Relaxed structures: Fd-3m LiGa(100) on P63mc AlN(10-10)

5 cells of LiGa(100) on 6 of AlN(10-10), with [001] along [1-210]; the film is strained by +1.0% and −2.8% in the plane and +1.0% along its normal. The learned potential PET-MAD placed the film on the substrate, for up to three pairs of terminations. DFT then relaxed up to 6 Å on each side of the interface, with the rest of the substrate held and the rest of the film rigid, and the same atoms of each slab alone.

The strained slab of Fd-3m LiGa(100) alone (40 Ga and 40 Li atoms), relaxed in r2SCAN+rVV10:
80
Lattice="-6.2031 0 0 -3.1016 -14.9154 0 0 0 25.6" pbc="T T F"
Li -7.565 -14.071 6.76
Li -4.462 -11.089 6.757
Li -7.565 -8.105 6.757
Li -4.459 -5.122 6.757
Li -1.358 -2.14 6.756
Ga -4.461 -14.072 7.235
Ga -7.563 -11.089 7.235
Ga -4.46 -8.105 7.235
Ga -1.36 -5.123 7.234
Ga -4.462 -2.14 7.235
Ga -6.011 -12.581 8.764
Li -2.912 -12.58 8.79
Li -6.011 -9.597 8.788
Ga -2.911 -9.597 8.764
Ga -6.012 -6.614 8.763
Li -2.909 -6.614 8.791
Li -6.013 -3.632 8.79
Ga -2.91 -3.631 8.764
Ga -6.012 -0.648 8.764
Li -2.909 -0.649 8.789
Li -4.462 -14.073 10.346
Li -7.562 -11.089 10.345
Li -4.462 -8.106 10.345
Li -1.359 -5.123 10.346
Li -4.461 -2.14 10.345
Ga -7.563 -14.072 10.402
Ga -4.462 -11.089 10.404
Ga -7.562 -8.106 10.403
Ga -4.461 -5.123 10.403
Ga -1.359 -2.14 10.404
Li -6.012 -12.581 11.987
Ga -2.911 -12.581 11.975
Ga -6.012 -9.598 11.976
Li -2.91 -9.598 11.987
Li -6.012 -6.615 11.987
Ga -2.911 -6.615 11.975
Ga -6.012 -3.632 11.976
Li -2.911 -3.632 11.987
Li -6.011 -0.648 11.987
Ga -2.911 -0.648 11.976
Li -7.564 -14.072 13.593
Ga -4.461 -14.073 13.574
Ga -7.563 -11.09 13.574
Li -4.462 -11.088 13.593
Li -7.564 -8.105 13.593
Ga -4.461 -8.107 13.574
Li -4.462 -5.122 13.593
Ga -1.359 -5.124 13.574
Ga -4.461 -2.141 13.574
Li -1.361 -2.139 13.593
Ga -6.01 -12.582 15.135
Ga -2.908 -9.599 15.135
Ga -6.01 -6.616 15.135
Ga -2.908 -3.633 15.135
Ga -6.01 -0.65 15.135
Li -2.911 -12.579 15.176
Li -6.013 -9.596 15.176
Li -2.911 -6.613 15.176
Li -6.013 -3.63 15.176
Li -2.911 -0.647 15.176
Li -4.458 -14.074 16.732
Li -7.56 -11.091 16.732
Li -4.458 -8.108 16.732
Li -1.357 -5.124 16.732
Li -4.458 -2.141 16.732
Ga -7.56 -14.071 16.768
Ga -4.459 -11.088 16.768
Ga -7.56 -8.105 16.768
Ga -4.459 -5.122 16.768
Ga -1.357 -2.139 16.768
Ga -2.909 -12.58 18.286
Ga -6.011 -9.597 18.286
Ga -2.909 -6.614 18.286
Ga -6.011 -3.631 18.286
Ga -2.909 -0.648 18.286
Li -6.011 -12.578 18.726
Li -2.909 -9.595 18.726
Li -6.011 -6.612 18.726
Li -2.909 -3.629 18.726
Li -6.011 -0.646 18.726
